Relaxed crystal structures

KMgFeF6 (Ima2), relaxed in r2SCAN+U:
{"group": "Ima2", "cell": {"a": 7.278, "b": 10.25, "c": 7.446}, "sites": [["Mg", "4a", 0, 0, 0.25], ["Fe", "4b", 0.25, 0.7491, -0.0015], ["K", "4b", 0.25, 0.3151, 0.393], ["F", "4b", 0.25, 0.6863, 0.2471], ["F", "4b", 0.25, 0.0734, 0.2388], ["F", "8c", 0.4372, 0.8752, 0.0543], ["F", "8c", 0.444, 0.8687, 0.4361]]}

RbMgFeF6 (Ima2), relaxed in r2SCAN+U:
{"group": "Ima2", "cell": {"a": 7.239, "b": 10.279, "c": 7.38}, "sites": [["Mg", "4a", 0, 0, 0.25], ["Fe", "4b", 0.25, 0.7489, -0.0007], ["Rb", "4b", 0.25, 0.3488, 0.3114], ["F", "4b", 0.25, 0.6828, 0.2486], ["F", "4b", 0.25, 0.0698, 0.241], ["F", "8c", 0.4391, 0.874, 0.0533], ["F", "8c", 0.4435, 0.8704, 0.4407]]}

RbMgFeF6 (Imma), relaxed in r2SCAN+U:
{"group": "Imma", "cell": {"a": 7.19, "b": 7.35, "c": 10.315}, "sites": [["Fe", "4a", 0, 0, 0], ["Mg", "4c", 0.25, 0.25, 0.25], ["Rb", "4e", 0, 0.25, 0.5983], ["F", "4e", 0, 0.25, 0.9327], ["F", "4e", 0, 0.25, 0.3185], ["F", "16j", 0.1933, 0.055, 0.1218]]}

NaMgFeF6 (Pm), relaxed in r2SCAN+U:
{"group": "Pm", "cell": {"a": 5.476, "b": 7.613, "c": 5.307, "beta": 90.06}, "sites": [["Fe", "2c", 0.5, 0.25, 0], ["Mg", "2c", -0.0147, 0.2501, 0.4993], ["Na", "1a", 0.0444, 0, 0.9918], ["Na", "1b", 0.4242, 0.5, 0.4812], ["F", "1a", 0.4717, 0, 0.0867], ["F", "1a", 0.9748, 0, 0.4095], ["F", "1b", 0.5146, 0.5, 0.8989], ["F", "1b", 0.0182, 0.5, 0.5697], ["F", "2c", 0.2846, 0.21, 0.7191], ["F", "2c", 0.7883, 0.2007, 0.8095], ["F", "2c", 0.6877, 0.301, 0.2968], ["F", "2c", 0.2145, 0.2884, 0.2064]]}

NaMgFeF6 (Imma), relaxed in r2SCAN+U:
{"group": "Imma", "cell": {"a": 7.113, "b": 7.461, "c": 10.168}, "sites": [["Na", "4a", 0, 0, 0], ["Mg", "4c", 0.25, 0.25, 0.25], ["Fe", "4b", 0, 0, 0.5], ["F", "4e", 0, 0.25, 0.1677], ["F", "4e", 0, 0.25, 0.56], ["F", "16j", 0.1978, 0.0575, 0.3789]]}

LiMgFeF6 (Pc), relaxed in r2SCAN+U:
{"group": "Pc", "cell": {"a": 5.447, "b": 5.027, "c": 7.358, "beta": 95.16}, "sites": [["Fe", "2a", 0, 0.0056, 0], ["Mg", "2a", 0.5152, 0.5044, 0.0086], ["Li", "2a", 0.4223, 0.998, 0.2937], ["F", "2a", 0.0299, 0.8704, 0.2493], ["F", "2a", 0.5109, 0.6457, 0.2573], ["F", "2a", 0.6948, 0.8268, 0.9284], ["F", "2a", 0.3263, 0.1786, 0.0659], ["F", "2a", 0.8278, 0.3088, 0.0663], ["F", "2a", 0.2159, 0.7233, 0.93]]}

NaMgFeF6 (Pmma), relaxed in r2SCAN+U:
{"group": "Pmma", "cell": {"a": 7.573, "b": 5.503, "c": 5.395}, "sites": [["Na", "2e", 0.25, 0, 0.4917], ["Mg", "2a", 0, 0, 0], ["Fe", "2d", 0, 0.5, 0.5], ["F", "2e", 0.25, 0, 0.9068], ["F", "2f", 0.25, 0.5, 0.5941], ["F", "8l", 0.0483, 0.2427, 0.2684]]}

NaMgF3 (R3c), relaxed in r2SCAN+U:
{"group": "R3c", "cell": {"a": 5.403, "c": 13.488}, "sites": [["Na", "6a", 0, 0, 0], ["Mg", "6a", 0, 0, 0.2293], ["F", "18b", 0.0847, 0.3403, 0.3076]]}
